Relaxed structures: Fm-3m NiSi2(110) on Ia-3 Dy2O3(110)

4 cells of NiSi2(110) on 1 of Dy2O3(110), with [1-11] along [1-1-1]; the film is strained by −1.7% and −1.7% in the plane and +1.6% along its normal. The learned potential PET-MAD placed the film on the substrate, for up to three pairs of terminations. DFT then relaxed up to 6 Å on each side of the interface, with the rest of the substrate held and the rest of the film rigid, and the same atoms of each slab alone.

The interface (40 Dy, 28 Ni, 60 O and 56 Si atoms), relaxed in r2SCAN+rVV10:
184
Lattice="9.1537 0 0 -3.0512 8.6302 0 0 0 44.8" pbc="T T F"
O 5.145 0.819 6.781
Dy 1.732 5.115 6.824
O 5.414 7.994 6.792
O 3.921 5.131 6.863
Dy 4.372 2.923 7.026
O -0.434 5.513 6.989
Dy -1.75 7.255 7.042
O 2.042 3.065 7.113
Dy 7.298 1.181 7.203
O 6.482 3.267 7.177
Dy 4.388 6.594 8.406
O -0.758 8.537 8.411
O 2.034 6.392 8.537
O -0.49 2.267 8.695
Dy -1.495 4.277 8.661
Dy 1.499 8.612 8.727
O 6.594 6.322 8.815
Dy 1.683 2.012 9.013
O 6.784 0.093 9.062
O 4.015 2.174 9.053
Dy -1.329 7.393 10.428
O 6.587 3.245 10.476
O 4.064 5.603 10.453
Dy 7.806 1.363 10.639
O -0.474 5.253 10.559
O 2.048 3.466 10.725
Dy 1.725 5.671 10.655
O 0.847 0.788 10.815
O 0.833 7.826 10.798
Dy 4.392 3.39 10.877
O 3.904 8.624 12.19
Dy 7.432 4.454 12.269
O -2.324 6.708 12.278
O 3.779 1.839 12.421
Dy 1.526 2.158 12.51
Dy 4.577 6.473 12.51
O -0.727 2.476 12.598
O 2.324 6.237 12.741
O 5.25 4.321 12.829
Dy 1.722 8.491 12.75
Dy 7.825 0.94 14.137
O 2.199 3.51 14.213
O -0.852 5.114 14.223
O 0.997 0.856 14.302
Dy 4.38 2.958 14.378
Dy -1.722 7.273 14.378
O 5.628 1.086 14.543
O 5.106 7.374 14.533
O 0.475 7.698 14.455
Dy 1.329 5.533 14.619
O 5.375 4.233 15.927
O 8.157 2.112 16.015
Dy 1.329 2.297 16.006
Dy 4.577 0 16.247
Dy -1.526 4.315 16.247
O 2.577 6.612 16.158
O 3.526 2.018 16.335
Dy 4.774 6.334 16.487
O -2.054 6.518 16.478
O 0.727 4.397 16.566
Dy 4.774 3.097 17.874
O 5.628 0.932 18.038
O 0.997 1.256 17.96
O 0.475 7.545 17.95
Dy 7.825 1.357 18.115
Dy 1.722 5.672 18.115
O 5.106 7.774 18.192
O 6.955 3.516 18.27
O 3.904 5.12 18.28
Dy -1.722 7.691 18.356
O 0.835 4.307 19.655
Dy 4.372 0.141 19.753
O 3.783 2.395 19.758
O 6.836 6.155 19.908
Dy 1.524 2.153 19.983
Dy 4.586 6.467 19.99
O 2.343 6.801 20.043
O 8.407 1.908 20.203
Dy -1.326 4.171 20.219
O -0.87 8.623 20.272
Dy 1.758 5.282 21.602
O 5.216 0.833 21.74
O 4.089 5.169 21.775
O 5.236 7.782 21.779
Dy 4.376 2.971 21.866
Dy -1.711 7.276 21.882
O 2.111 3.093 21.977
O 6.572 3.412 21.973
O -0.462 5.395 22.035
Dy 7.422 1.204 22.083
O 2.36 0.069 23.151
O -0.398 2.363 23.317
O 2.161 6.603 23.253
Dy 4.336 6.613 23.512
Dy -1.404 4.244 23.638
Dy 1.435 8.562 23.69
Dy 1.641 1.962 23.797
O 6.652 6.305 23.882
O 3.991 2.296 24.026
O 6.835 0.148 24.061
Si 6.823 6.534 25.6
Si 6.946 0.197 25.771
Si 4.002 2.348 25.75
Si 0.889 4.504 26.347
Si -0.764 2.164 26.412
Si 5.336 4.375 26.378
Ni -1.45 4.464 26.442
Si 2.317 6.596 26.426
Ni 4.637 6.656 26.429
Si -0.816 8.573 26.4
Ni 4.652 0.194 26.481
Ni 1.668 2.294 26.487
Si 0.856 1.234 28.302
Si 5.412 1.216 28.327
Si 2.369 3.349 28.331
Si 6.959 3.4 28.291
Si -0.742 5.53 28.295
Si 3.919 5.582 28.289
Si 0.849 7.742 28.312
Si 5.407 7.679 28.291
Ni 1.585 5.53 28.412
Ni 7.722 1.244 28.492
Ni 4.667 3.414 28.456
Ni -1.435 7.712 28.486
Si 2.358 0.137 30.306
Ni 4.65 0.13 30.343
Si 6.945 0.141 30.262
Si -0.694 2.292 30.313
Ni 1.598 2.305 30.334
Si 3.9 2.302 30.256
Ni -1.454 4.452 30.327
Si 0.835 4.468 30.261
Si 5.407 4.451 30.299
Si -2.224 6.621 30.27
Si 2.345 6.596 30.273
Ni 4.632 6.603 30.332
Si 0.84 1.227 32.221
Si 5.395 1.194 32.221
Ni 7.695 1.211 32.22
Si 2.344 3.352 32.221
Ni 4.643 3.369 32.22
Si 6.942 3.384 32.221
Si -0.708 5.509 32.221
Ni 1.592 5.526 32.22
Si 3.891 5.542 32.221
Ni -1.459 7.684 32.22
Si 0.84 7.699 32.221
Si 5.395 7.667 32.221
Si 2.352 0.128 34.122
Ni 4.643 0.132 34.124
Si 6.934 0.135 34.122
Si -0.7 2.285 34.122
Ni 1.591 2.29 34.124
Si 3.883 2.292 34.122
Ni -1.46 4.447 34.124
Si 0.831 4.45 34.122
Si 5.403 4.443 34.122
Si -2.22 6.607 34.122
Si 2.352 6.6 34.122
Ni 4.643 6.605 34.124
Ni 7.693 1.211 35.944
Ni 4.642 3.368 35.944
Ni 1.591 5.526 35.944
Ni -1.46 7.684 35.944
Si 0.835 1.22 36.096
Si 5.398 1.199 36.097
Si 2.347 3.357 36.097
Si 6.938 3.378 36.096
Si -0.705 5.514 36.097
Si 3.887 5.535 36.096
Si 0.835 7.693 36.096
Si 5.398 7.672 36.097
Ni 4.64 0.131 37.911
Ni 1.589 2.288 37.911
Ni -1.462 4.446 37.911
Ni 4.64 6.603 37.911
Si 2.302 0.054 38.021
Si 6.983 0.204 38.017
Si -0.749 2.212 38.021
Si 3.932 2.362 38.017
Si 5.353 4.369 38.021
Si 0.881 4.519 38.017
Si 2.302 6.527 38.021
Si -2.17 6.677 38.017

The strained slab of Fm-3m NiSi2(110) alone (28 Ni and 56 Si atoms), relaxed in r2SCAN+rVV10:
84
Lattice="9.1537 0 0 -3.0512 8.6302 0 0 0 25.6" pbc="T T F"
Si 2.3 0.059 6.985
Si 6.988 0.217 6.986
Si -0.752 2.216 6.985
Si 3.937 2.374 6.986
Si 5.351 4.373 6.985
Si 0.886 4.532 6.986
Si 2.299 6.531 6.985
Si -2.166 6.689 6.986
Ni 4.644 0.138 7.071
Ni 1.592 2.295 7.071
Ni -1.459 4.453 7.071
Ni 4.644 6.61 7.071
Si 0.845 1.237 8.896
Si 5.392 1.196 8.895
Si 2.341 3.353 8.895
Si 6.947 3.395 8.896
Si -0.71 5.511 8.895
Si 3.896 5.552 8.896
Si 0.845 7.71 8.896
Si 5.392 7.668 8.895
Ni 7.696 1.216 9.047
Ni 4.644 3.374 9.047
Ni 1.593 5.532 9.047
Ni -1.458 7.689 9.047
Si 2.348 0.127 10.886
Ni 4.645 0.138 10.882
Si 6.941 0.149 10.887
Si -0.703 2.284 10.886
Ni 1.593 2.295 10.882
Si 3.889 2.307 10.887
Si 5.399 4.442 10.886
Ni -1.458 4.453 10.882
Si 0.838 4.464 10.887
Si -2.213 6.622 10.887
Si 2.348 6.599 10.886
Ni 4.645 6.61 10.882
Si 0.841 1.233 12.802
Si 5.396 1.2 12.802
Ni 7.696 1.217 12.802
Si 2.345 3.358 12.802
Ni 4.644 3.375 12.802
Si 6.944 3.39 12.802
Si -0.706 5.516 12.802
Ni 1.593 5.532 12.802
Si 3.892 5.548 12.802
Ni -1.458 7.69 12.802
Si 0.841 7.705 12.802
Si 5.396 7.673 12.802
Si 2.353 0.134 14.703
Ni 4.644 0.138 14.705
Si 6.935 0.141 14.704
Si -0.699 2.291 14.703
Ni 1.593 2.296 14.705
Si 3.884 2.298 14.704
Si 5.404 4.449 14.703
Ni -1.459 4.454 14.705
Si 0.832 4.456 14.704
Si -2.219 6.613 14.704
Si 2.353 6.606 14.703
Ni 4.644 6.611 14.705
Ni 7.695 1.217 16.525
Ni 4.643 3.374 16.525
Ni 1.592 5.532 16.525
Ni -1.459 7.69 16.525
Si 0.837 1.226 16.677
Si 5.399 1.206 16.678
Si 2.348 3.363 16.678
Si 6.939 3.384 16.677
Si -0.703 5.521 16.678
Si 3.888 5.541 16.677
Si 0.837 7.699 16.677
Si 5.399 7.678 16.678
Ni 4.642 0.137 18.492
Ni 1.59 2.294 18.492
Ni -1.461 4.452 18.492
Ni 4.642 6.609 18.492
Si 2.303 0.06 18.602
Si 6.985 0.21 18.598
Si -0.748 2.218 18.602
Si 3.934 2.368 18.598
Si 5.354 4.375 18.602
Si 0.882 4.526 18.598
Si 2.303 6.533 18.602
Si -2.169 6.683 18.598

The interface (40 Dy, 28 Ni, 60 O and 56 Si atoms), relaxed in r2SCAN+rVV10:
184
Lattice="9.1537 0 0 -3.0512 8.6302 0 0 0 44.8" pbc="T T F"
O 3.824 2.335 6.947
O 0.855 4.252 6.885
Dy 4.31 0.214 7.072
O 6.643 5.915 7.103
O 2.444 6.97 7.143
Dy 1.538 2.22 7.252
Dy 4.603 6.518 7.281
Dy -1.241 4.162 7.43
O 2.265 0.017 7.494
O -0.663 1.954 7.455
Dy 1.72 5.336 8.597
O 5.244 7.819 8.834
O 5.243 0.812 8.896
O 4.033 5.219 8.874
Dy -1.712 7.254 8.91
Dy 4.401 2.991 8.986
O 6.592 3.377 9.131
O -0.466 5.39 9.132
Dy 7.465 1.255 9.236
O 2.08 3.1 9.171
O -0.734 8.53 10.547
O 2.052 6.427 10.622
Dy 4.372 6.618 10.666
O -0.462 2.306 10.811
Dy 4.572 0 10.899
Dy -1.512 4.323 10.886
O 6.577 6.33 10.95
Dy 1.731 2.022 11.114
O 4.048 2.21 11.114
O 6.841 0.073 11.209
Dy -1.329 7.412 12.511
O 6.577 3.229 12.587
O 4.048 5.572 12.597
O -0.475 5.248 12.675
Dy 7.825 1.357 12.752
O 2.054 3.459 12.828
Dy 1.722 5.672 12.752
O 0.852 0.805 12.917
O 0.852 7.831 12.906
Dy 4.38 3.375 12.993
O 3.904 8.624 14.301
Dy 7.432 4.454 14.379
O -2.324 6.708 14.389
O 3.779 1.839 14.532
Dy 1.526 2.158 14.62
Dy 4.577 6.473 14.62
O -0.727 2.476 14.709
O 5.25 4.321 14.94
O 2.324 6.237 14.852
Dy 1.722 8.491 14.861
Dy 7.825 0.94 16.248
O 2.199 3.51 16.324
O -0.852 5.114 16.334
O 0.997 0.856 16.412
Dy 4.38 2.958 16.489
Dy -1.722 7.273 16.489
O 5.106 7.374 16.643
O 0.475 7.698 16.565
O 5.628 1.086 16.654
Dy 1.329 5.533 16.73
O 5.375 4.233 18.038
O 8.157 2.112 18.126
Dy 1.329 2.297 18.116
O 2.577 6.612 18.269
Dy 4.577 0 18.357
O 3.526 2.018 18.446
Dy -1.526 4.315 18.357
Dy 4.774 6.334 18.598
O -2.054 6.518 18.589
O 0.727 4.397 18.677
Dy 4.781 3.106 19.971
O 0.468 7.521 20.038
O 5.63 0.951 20.098
O 1.003 1.298 20.116
Dy 1.739 5.668 20.221
Dy 7.822 1.368 20.257
O 5.109 7.767 20.284
O 6.964 3.538 20.393
O 3.91 5.121 20.372
Dy -1.73 7.706 20.469
Dy 4.407 0.145 21.798
O 3.737 2.446 21.845
O 0.919 4.383 21.895
O 6.888 6.173 22.007
Dy 1.525 2.181 22.131
Dy 4.618 6.467 22.1
O 2.364 6.796 22.16
O -0.686 2.038 22.311
Dy -1.288 4.215 22.346
O 2.237 0.052 22.423
O 5.418 8.005 23.327
O 5.534 0.983 23.378
Dy 1.728 5.435 23.744
Dy 4.452 2.804 23.915
Dy -1.753 7.426 23.929
O 6.609 3.434 24.001
Dy 7.515 1.107 24.099
O 4.025 5.204 24.07
O -0.486 5.529 24.09
O 2.183 3.247 24.203
Si 6.821 3.434 25.741
Si 4.09 5.58 25.77
Si 2.101 3.062 25.929
Si -0.621 5.369 25.867
Si 0.725 0.991 26.22
Si 0.817 7.494 26.15
Ni 3.056 1.009 26.286
Si 5.395 1.213 26.306
Ni -0.138 3.127 26.306
Ni 3.13 7.629 26.295
Si 5.416 7.636 26.327
Ni 6.268 5.54 26.363
Ni 3.071 4.32 27.83
Si 0.738 4.266 28.034
Si 2.334 0 28.147
Si 3.808 2.14 28.084
Si 5.409 4.365 28.064
Si 2.333 6.514 28.072
Si 6.864 0.021 28.177
Si 8.371 2.2 28.21
Si -2.262 6.487 28.245
Ni 0.045 6.455 28.2
Ni 0.027 0.039 28.297
Ni 6.071 2.17 28.329
Si 2.337 3.308 29.942
Si 3.798 5.345 29.927
Si 0.772 1.108 30.12
Ni 3.06 1.107 30.108
Si 5.351 1.083 30.135
Ni 0.046 3.274 30.142
Si 6.884 3.256 30.102
Si -0.743 5.418 30.07
Si 0.77 7.548 30.07
Ni 3.064 7.532 30.113
Si 5.359 7.573 30.122
Ni 6.09 5.406 30.153
Ni 0.015 0.018 32.021
Si 2.314 0.034 32.022
Si 6.869 0.002 32.022
Si -0.737 2.191 32.022
Si 3.818 2.159 32.022
Ni 6.118 2.176 32.021
Si 0.767 4.317 32.022
Ni 3.067 4.333 32.021
Si 5.366 4.349 32.022
Si -2.284 6.474 32.022
Ni 0.015 6.491 32.021
Si 2.314 6.506 32.022
Si 0.775 1.092 33.923
Ni 3.066 1.097 33.925
Si 5.357 1.099 33.923
Si 6.877 3.25 33.923
Ni 0.015 3.255 33.925
Si 2.306 3.257 33.923
Si -0.745 5.414 33.923
Si 3.826 5.407 33.923
Ni 6.117 5.412 33.925
Si 0.775 7.565 33.923
Ni 3.066 7.57 33.925
Si 5.357 7.572 33.923
Ni 0.014 0.018 35.745
Ni 6.117 2.176 35.745
Ni 3.066 4.333 35.745
Ni 0.014 6.491 35.745
Si 2.31 0.027 35.897
Si 6.872 0.007 35.898
Si -0.741 2.185 35.897
Si 3.821 2.164 35.898
Si 0.77 4.322 35.898
Si 5.361 4.342 35.897
Si -2.281 6.479 35.898
Si 2.31 6.5 35.897
Ni 3.064 1.096 37.712
Ni 0.013 3.253 37.712
Ni 6.115 5.411 37.712
Ni 3.064 7.568 37.712
Si 0.725 1.019 37.822
Si 5.407 1.169 37.818
Si 6.828 3.176 37.822
Si 2.356 3.327 37.818
Si 3.776 5.334 37.822
Si -0.696 5.484 37.818
Si 0.725 7.491 37.822
Si 5.407 7.642 37.818
